Relaxed crystal structures

NdGaTe2 (P21/m), relaxed in r2SCAN:
{"group": "P2_1/m", "cell": {"a": 6.254, "b": 4.442, "c": 8.833, "beta": 110.41}, "sites": [["Nd", "2e", 0.1301, 0.25, 0.2895], ["Ga", "2e", 0.2654, 0.25, 0.8088], ["Te", "2e", 0.7041, 0.25, 0.4243], ["Te", "2e", 0.7262, 0.25, 0.9283]]}

NdGaTe2 (R-3m), relaxed in r2SCAN:
{"group": "R-3m", "cell": {"a": 4.481, "c": 22.838}, "sites": [["Ga", "3a", 0, 0, 0], ["Nd", "3b", 0, 0, 0.5], ["Te", "6c", 0, 0, 0.2481]]}
